Relaxed structures from a DFT study of interstitial H near the interface of amorphous Al2O3 on amorphous In3GaZn2O8

They can include metastable forms and reference structures, such as a clean host or a free molecule. Learned potentials proposed many of the starting structures, and made any amorphous part.

A periodic cell (Al104Ga20HIn60O316Zn40, charge -1), relaxed in HSE06:
541
Lattice="11 11 0 -11 11 0 0 0 26.1985" pbc="T T T"
O -3.468 9.511 0.243
O 0.335 10.1 0.191
O 0.332 21.064 0.199
O 7.534 9.391 0.263
O -1.075 15.815 0.311
In -2.754 3.499 0.429
In -2.774 14.659 0.472
O 5.534 7.117 0.628
O -5.449 7.228 0.614
In 2.673 14.73 0.626
In 2.64 3.754 0.68
Zn -4.089 11.301 0.743
Zn -7.387 11.358 0.74
Zn 6.918 11.156 0.79
Zn 3.592 11.366 0.752
Ga -5.264 16.172 0.885
O -1.71 5.131 1.046
Ga -5.205 5.36 1.039
O -5.248 14.115 1.045
In 3.461 7.471 1.059
O 1.302 7.73 1.105
In -1.624 9.122 1.065
O 6.063 14.142 1.11
In 3.474 18.46 1.078
O 1.329 18.75 1.139
In -1.599 20.033 1.068
In 0.128 6.015 1.401
O 3.954 16.212 1.433
In 0.255 16.956 1.395
O 3.911 5.233 1.46
Zn 0.082 2.419 1.602
Zn 0.031 13.516 1.582
O -1.79 2.219 1.722
O -7.709 9.689 1.727
O 3.269 9.725 1.712
O -1.832 13.306 1.732
O -3.661 16.073 1.792
Zn -9.643 9.724 1.927
Zn 1.341 9.73 1.928
O -7.731 13.013 1.929
O 3.35 13.044 1.922
O 1.071 3.972 2.275
O 1.104 14.999 2.301
O -1.411 18.349 2.317
O -1.529 7.511 2.389
O -5.128 11.137 2.422
O 5.889 11.096 2.449
O 8.868 10.4 2.603
O -2.11 10.507 2.591
O -10.141 11.775 2.575
O 0.885 11.841 2.553
O -4.42 5.675 2.748
Zn -2.482 5.728 2.731
In -5.647 13.139 2.766
In 5.413 13.113 2.753
Zn -2.535 16.872 3.037
O -7.039 7.28 3.135
O 3.76 7.401 3.099
Zn 4.166 16.139 3.41
Zn 4.243 5.294 3.483
H 5.897 6.036 3.47
In -6.699 9.464 3.543
Ga -0.63 11.127 3.466
Ga 10.331 11.062 3.483
Ga -8.659 12.522 3.48
Ga 2.368 12.559 3.466
Zn -2.084 2.691 3.551
O 0.562 6.5 3.605
O 0.282 9.463 3.635
In 4.226 9.464 3.569
Zn -2.121 13.715 3.554
O 0.657 17.501 3.635
O 0.27 20.418 3.63
O -1.531 4.474 4.032
O 7.2 12.937 3.957
O -3.835 12.965 3.957
Ga -0.79 7.758 4.096
In -3.72 10.716 4.137
O -1.509 15.484 4.074
Ga -0.714 18.73 4.071
O -4.839 8.942 4.197
In 7.261 10.699 4.188
O -6.212 14.532 4.189
O 4.788 14.477 4.165
In 0.684 4.447 4.303
Zn 2.278 7.126 4.313
O -7.489 11.332 4.299
O 3.511 11.348 4.311
In 0.701 15.44 4.325
Zn 2.4 18.095 4.305
O 6.051 9.017 4.385
O -0.957 1.427 4.627
In -4.557 6.911 4.563
O -0.952 12.467 4.63
O 2.723 5.296 4.845
O 2.738 16.259 4.844
O -2.439 18.117 4.839
O 1.782 2.582 4.885
In 6.396 7.019 4.873
O 1.8 13.584 4.896
O -2.445 7.132 4.986
O -8.024 8.704 5.234
O 2.937 8.691 5.3
Zn 1.184 9.503 5.402
Zn 1.216 20.476 5.381
O 8.808 10.148 5.638
O -2.199 10.154 5.618
In -4.677 13.885 5.626
In 6.335 13.886 5.612
O -4.122 4.997 5.677
O -4.081 15.999 5.818
O -0.162 8.103 5.887
O -0.157 19.083 5.884
Zn -6.663 11.504 6.04
O -4.654 11.488 5.991
Zn 4.358 11.524 6.046
O 6.385 11.543 6.036
In -2.016 4.978 6.051
In -1.979 15.866 6.133
In 3.13 3.876 6.212
In 3.124 14.885 6.25
O 0.14 4.871 6.28
O -5.801 6.947 6.264
O 0.177 15.838 6.32
Zn 1.166 1.591 6.519
O 5.2 6.968 6.539
In -1.814 12.01 6.498
In 9.154 12.036 6.5
Zn 1.173 12.594 6.519
O -6.475 13.391 6.617
O 4.54 13.411 6.62
O -2.865 2.953 6.758
In -2.131 8.388 6.818
O -2.871 13.897 6.769
O -9.838 10.65 6.865
O 1.128 10.663 6.897
In -2.057 19.417 6.881
Zn 0.383 6.587 7.064
In -7.081 8.256 7.116
Zn 0.405 17.573 7.053
In 3.844 8.304 7.191
Zn -5.125 5.471 7.304
Zn -5.121 16.401 7.427
O -0.395 2.033 7.492
O -0.392 13.061 7.48
O -1.645 6.414 7.638
O -6.676 10.285 7.61
O 4.327 10.332 7.635
O -1.655 17.395 7.619
O 2.13 2.822 7.748
O 2.147 13.799 7.768
O 1.761 7.773 7.91
O 1.808 18.756 7.855
O -3.817 8.732 7.978
O 7.213 8.75 7.988
In -4.548 10.749 7.991
In 6.459 10.763 8.021
O 4.178 15.722 8.083
O 4.176 4.67 8.15
Ga 0.955 20.459 8.216
Ga 0.917 9.481 8.257
O -2.625 11.54 8.41
O 8.381 11.561 8.431
In -6.993 13.513 8.707
In 4.029 13.535 8.708
O -0.825 9.152 8.836
O -0.794 20.093 8.757
O -4.169 4.826 8.918
O -5.044 12.688 8.936
In -3.208 13.737 8.873
In 7.789 13.783 8.851
O 5.973 12.721 8.951
O -4.153 15.753 9.015
In 0.375 2.992 9.11
In 0.385 13.99 9.113
Zn -2.357 5.594 9.249
O -6.615 8.013 9.218
O 4.338 8.084 9.295
Zn -2.354 16.574 9.259
O -1.556 3.839 9.723
O -1.542 14.822 9.707
O -9.166 9.625 9.836
Zn 2.265 18.503 9.811
Zn 2.273 7.529 9.858
In -4.441 8.138 9.87
In 6.543 8.148 9.869
O 1.835 9.668 9.855
In -7.027 10.083 9.855
In 3.977 10.138 9.895
O -7.727 12.033 9.972
O 3.293 12.093 10.027
In 4.808 16.225 10.039
In 4.807 5.166 10.117
O -4.919 10.161 10.184
O 6.1 10.18 10.187
In -1.723 11.061 10.196
In 9.245 11.111 10.24
O -0.115 1.294 10.34
O -0.118 12.295 10.337
Ga -0.858 19.048 10.329
O 1.788 3.756 10.41
O -2.502 7.189 10.419
Ga -0.858 8.053 10.373
O 1.812 14.758 10.392
O -2.505 18.189 10.396
O 0.513 17.904 10.623
O 0.524 6.926 10.672
Zn -9.469 11.419 10.665
Zn 1.531 11.44 10.691
O -6.405 14.217 10.746
O 4.617 14.283 10.718
Zn -5.044 12.613 10.934
O -3.026 12.657 10.894
O 7.965 12.703 10.916
Zn 5.959 12.696 10.954
O 3.194 17.319 11.049
O 3.197 6.307 11.079
O -5.006 6.514 11.137
O 5.988 6.522 11.138
O -1.171 20.511 11.508
O -1.174 9.511 11.55
Ga -8.046 13.794 11.582
Ga 2.982 13.796 11.565
In 1.41 16.321 11.84
In -1.791 2.997 11.895
In 1.402 5.327 11.868
In -1.786 13.961 11.874
O -7.282 9.522 12.017
O 3.711 9.56 12.04
Zn -3.154 17.403 12.141
Zn -3.161 6.421 12.167
In -6.534 7.473 12.297
In 4.462 7.507 12.29
O -8.911 12.326 12.313
O 2.097 12.341 12.326
O -0.159 14.989 12.418
O -0.169 4.013 12.463
O -3.058 4.559 12.639
O -3.067 15.535 12.591
O -4.79 8.529 12.743
O 6.206 8.565 12.721
O -5.651 12.2 12.703
O 5.338 12.241 12.707
Zn -5.488 10.317 12.817
Zn 5.506 10.353 12.816
O 2.9 15.126 12.842
O 2.881 4.119 12.858
O -0.982 1.414 13.311
Ga -1.095 8.97 13.331
O -0.978 12.41 13.313
Ga -1.096 19.966 13.298
O -2.32 7.585 13.528
O -2.331 18.592 13.492
Ga 0.838 1.445 13.615
Ga 0.838 12.452 13.614
In -8.547 9.441 13.658
In 2.45 9.461 13.683
O 0.607 19.389 13.731
O 0.611 8.396 13.762
O 0.878 5.682 14.028
O 3.398 7.544 14.014
O 0.866 16.685 13.98
O 3.389 18.514 14.009
Al -0.05 15.225 14.142
Al -0.044 4.226 14.192
Ga -5.097 13.03 14.215
Ga 5.895 13.047 14.233
O -5.327 14.873 14.238
Al -3.493 4.217 14.312
O 5.669 14.889 14.27
Al -3.484 15.21 14.274
Zn 3.842 4.458 14.389
Zn 3.826 15.465 14.394
O -3.293 13.412 14.458
O 7.703 13.42 14.475
In -3.891 8.505 14.615
In 7.108 8.518 14.594
O -9.658 10.951 14.566
O 1.344 10.973 14.591
O -4.646 10.454 14.699
O 6.346 10.47 14.69
O 0.942 13.902 14.734
O 0.935 2.882 14.754
O -1.587 9.94 14.845
O 9.411 9.938 14.816
Al 0.731 18.09 14.938
Al 0.734 7.099 14.968
O -1.573 15.505 14.989
O -1.557 4.491 15.079
In -1.86 12.087 15.218
In 9.141 12.086 15.218
O -3.736 16.698 15.342
O -3.73 5.694 15.381
O -7.955 9.366 15.722
O 3.049 9.388 15.744
O -0.817 18.257 15.84
O 4.041 5.771 15.906
O -0.806 7.265 15.879
Al -7.384 7.616 15.859
Al 3.627 7.636 15.861
O 5.608 7.682 15.943
O -5.745 12.57 15.938
O 4.03 16.762 15.923
Al -2.041 16.96 15.927
Al -2.043 5.981 15.976
O -5.395 7.667 15.953
O 5.24 12.575 15.95
O 1.913 6.885 16.225
O 1.895 17.865 16.21
O 3.011 3.53 16.287
Al -1.248 8.972 16.326
Al -9.186 10.52 16.271
Al 1.813 10.539 16.296
Al -4.847 11.063 16.317
Al 6.144 11.069 16.31
O 3.001 14.527 16.293
Al -1.248 19.963 16.296
Al -5.252 5.846 16.408
Al 5.76 5.856 16.389
Al 1.219 2.647 16.523
Al 1.213 13.654 16.494
O -2.935 8.462 16.631
O 8.061 8.488 16.61
O -0.623 2.072 16.691
Al 2.371 5.196 16.699
O -0.62 13.082 16.668
Al 2.35 16.187 16.72
O -3.162 11.403 16.799
O 7.825 11.415 16.792
O -8.953 12.141 16.873
O 2.03 12.161 16.911
O 0.271 20.72 16.93
O 0.641 4.331 17.025
O 0.271 9.738 16.955
Al -6.46 13.87 16.958
Al 4.526 13.87 16.978
O 0.636 15.319 17.028
O -5.266 15.184 17.215
O 5.721 15.18 17.24
Al -1.235 3.6 17.377
O -5.519 9.837 17.392
O 5.483 9.848 17.394
Al -1.215 14.589 17.405
Al -4.483 8.267 17.495
Al 6.523 8.277 17.485
O -2.115 16.163 17.502
O -2.12 5.182 17.555
O -2.956 13.894 17.823
O 8.033 13.905 17.822
O -7.176 7.746 17.861
O 3.832 7.76 17.861
O -4.382 17.415 17.948
O -4.399 6.405 17.973
Al -3.748 4.472 18.124
Al -3.731 15.465 18.095
O -8.431 10.26 18.201
O 2.571 10.277 18.224
Al -6.938 9.401 18.333
Al 4.064 9.415 18.335
Al 7.9 12.251 18.344
O 2.525 5.318 18.45
Al -3.086 12.244 18.352
O -6.811 13.038 18.445
O 4.185 13.047 18.476
O 2.521 16.308 18.471
Al 0.817 9.655 18.696
Al -8.474 12.141 18.704
Al 2.517 12.159 18.744
Al 0.816 20.632 18.672
O 1.413 2.592 18.777
Al 2.675 6.981 18.942
O 1.42 13.609 18.851
Al 2.685 17.97 18.965
Al 1.075 4.394 19.074
O -4.545 11.622 19.139
Al 1.089 15.391 19.138
O -0.805 3.52 19.171
O 1.302 8.027 19.159
O -4.21 8.548 19.242
O 6.795 8.554 19.235
O 6.449 11.633 19.153
O -0.812 14.519 19.19
O 1.31 19.016 19.16
O -0.862 9.134 19.293
O -0.864 20.112 19.273
O 0.016 5.787 19.432
O -1.674 11.922 19.374
O 9.311 11.908 19.355
O 0.013 16.781 19.431
Al -0.13 1.871 19.518
O -10.235 11.227 19.546
O 0.78 11.252 19.58
Al -0.121 12.894 19.584
Al -3.814 6.824 19.702
Al -3.811 17.823 19.682
O -3.514 15.768 19.846
O -3.516 4.766 19.876
Al -1.586 5.071 19.94
Al -0.363 7.47 19.906
Al -0.356 18.46 19.914
O -2.101 6.839 20.025
Al -5.944 12.559 19.954
Al 5.057 12.567 19.983
Al -1.582 16.068 19.961
O -2.101 17.832 20.033
O -6.507 9.373 20.117
O 4.499 9.386 20.122
Al -4.653 10.009 20.276
Al 6.345 10.014 20.27
Al -1.537 10.399 20.279
Al 9.459 10.38 20.252
O -7.681 11.899 20.377
O 3.332 11.906 20.417
O 3.392 6.81 20.54
O 3.411 17.79 20.555
O 5.889 6.405 20.834
O 1.789 4.349 20.893
O -5.094 6.407 20.876
O -5.115 13.847 20.943
O -3.059 10.245 21.045
O 7.942 10.234 21.04
O 5.907 13.851 20.979
O 1.77 15.363 20.972
O 0.406 1.928 21.253
Al -6.197 7.793 21.282
Al 4.796 7.788 21.271
O -5.475 11.377 21.344
O 0.425 12.956 21.317
Al -4.893 15.643 21.281
Al 6.11 15.656 21.341
O 5.545 11.381 21.373
O -8.96 9.842 21.524
O 2.04 9.855 21.544
Al -7.245 10.502 21.456
Al 3.763 10.496 21.482
Al -10.078 11.216 21.465
Al 0.936 11.241 21.491
O -1.184 4.668 21.621
Al 2.905 5.526 21.633
O 0.12 7.458 21.616
O -1.153 15.635 21.617
O 0.14 18.447 21.616
O 10.376 10.43 21.731
Al 2.921 16.526 21.678
O -0.614 10.464 21.75
O -4.849 8.809 21.923
O 6.139 8.803 21.932
Al 1.318 3.128 22.073
O 4.323 4.598 22.181
Al 1.281 14.17 22.203
O 4.345 15.589 22.216
Al -4.516 12.661 22.298
Al 6.511 12.675 22.307
Al 1.657 8.193 22.382
Al 1.674 19.184 22.381
Al 0.078 5.791 22.516
Al 0.102 16.773 22.547
O -7.393 8.302 22.567
O 3.595 8.312 22.557
Al -3.485 9.617 22.637
Al 7.515 9.594 22.625
O -2.874 13.279 22.651
O 8.165 13.316 22.69
O 1.854 6.339 22.796
O -3.832 15.871 22.752
O 1.878 17.361 22.822
O -3.846 4.875 22.851
Al -2.2 15.087 22.935
Al -2.193 4.148 22.985
O -8.289 13.43 22.955
O 2.724 13.467 23.042
O 0.601 4.077 23.332
O -7.075 10.932 23.255
O 3.943 10.937 23.295
O -10.014 11.45 23.406
O 0.997 11.448 23.436
O 0.585 15.144 23.447
Al -0.603 20.995 23.419
O -2.056 8.96 23.456
Al -0.586 10.066 23.45
O -4.067 11.083 23.512
O 6.978 11.078 23.524
Al -6.907 14.404 23.47
Al 4.145 14.404 23.523
O -2.082 19.91 23.455
O -5.484 13.371 23.635
O -1.239 5.93 23.739
O 5.581 13.369 23.676
O -1.238 16.939 23.711
O 0.698 8.839 23.846
O 0.716 19.842 23.845
Al -8.383 11.89 23.855
Al 2.622 11.9 23.881
O 4.974 6.465 24.044
O -6.035 6.436 24.095
Al -6.904 7.904 24.198
Al 4.098 7.92 24.182
Al -4.501 16.73 24.159
Al -4.473 5.799 24.252
Al -5.647 10.802 24.3
Al 5.386 10.784 24.32
Al 8.59 12.573 24.259
Al -2.403 12.667 24.29
Al -1.797 7.435 24.385
Al -1.816 18.388 24.4
O 9.811 11.322 24.547
O -1.692 14.348 24.502
O -1.663 3.381 24.601
O -1.189 11.385 24.575
O -3.492 7.184 24.806
O -5.671 9.105 24.784
O 5.356 9.082 24.805
O -3.497 18.056 24.84
Al 0.083 3.823 24.976
O -7.083 14.381 25.235
Al -0.039 15.072 25.167
Al 0.512 0.583 25.339
O 2.776 8.066 25.32
O 4.087 14.362 25.303
O 2.783 19.067 25.338
Al 0.498 11.691 25.375
O -4.535 15.486 25.404
O -8.676 11.607 25.527
Al -5.338 13.596 25.513
O -4.346 4.711 25.638
Al 0.967 8.446 25.605
O 2.323 11.683 25.556
O 7.473 12.772 25.624
Al 5.703 13.512 25.581
Al 0.986 19.417 25.604
O -3.548 12.849 25.658
O -0.777 18.807 25.748
O 0.409 2.293 25.844
O -0.793 7.814 25.773
Al 6.494 8.152 25.812
Al -4.494 8.267 25.802
O 5.199 11.715 25.825
O -5.838 11.753 25.777
O 0.431 13.405 25.866
O 1.366 16.024 25.937
O 1.038 4.907 25.985
